Relaxed crystal structures

Bi2Sn5Te6Se2 (P-3m1), relaxed in r2SCAN+rVV10:
{"group": "P-3m1", "cell": {"a": 4.394, "c": 28.116}, "sites": [["Sn", "1a", 0, 0, 0], ["Te", "2d", "1/3", "2/3", 0.0663], ["Sn", "2d", "2/3", "1/3", 0.1328], ["Te", "2c", 0, 0, 0.1988], ["Sn", "2d", "1/3", "2/3", 0.266], ["Te", "2d", "2/3", "1/3", 0.3314], ["Bi", "2c", 0, 0, 0.4051], ["Se", "2d", "1/3", "2/3", 0.4545]]}

Bi2Sn5Te4Se4 (P-3m1), relaxed in r2SCAN+rVV10:
{"group": "P-3m1", "cell": {"a": 4.324, "c": 27.936}, "sites": [["Sn", "1a", 0, 0, 0], ["Se", "2d", "1/3", "2/3", 0.0604], ["Sn", "2d", "2/3", "1/3", 0.1206], ["Se", "2c", 0, 0, 0.181], ["Sn", "2d", "1/3", "2/3", 0.2411], ["Te", "2d", "2/3", "1/3", 0.3087], ["Bi", "2c", 0, 0, 0.3836], ["Te", "2d", "1/3", "2/3", 0.4461]]}
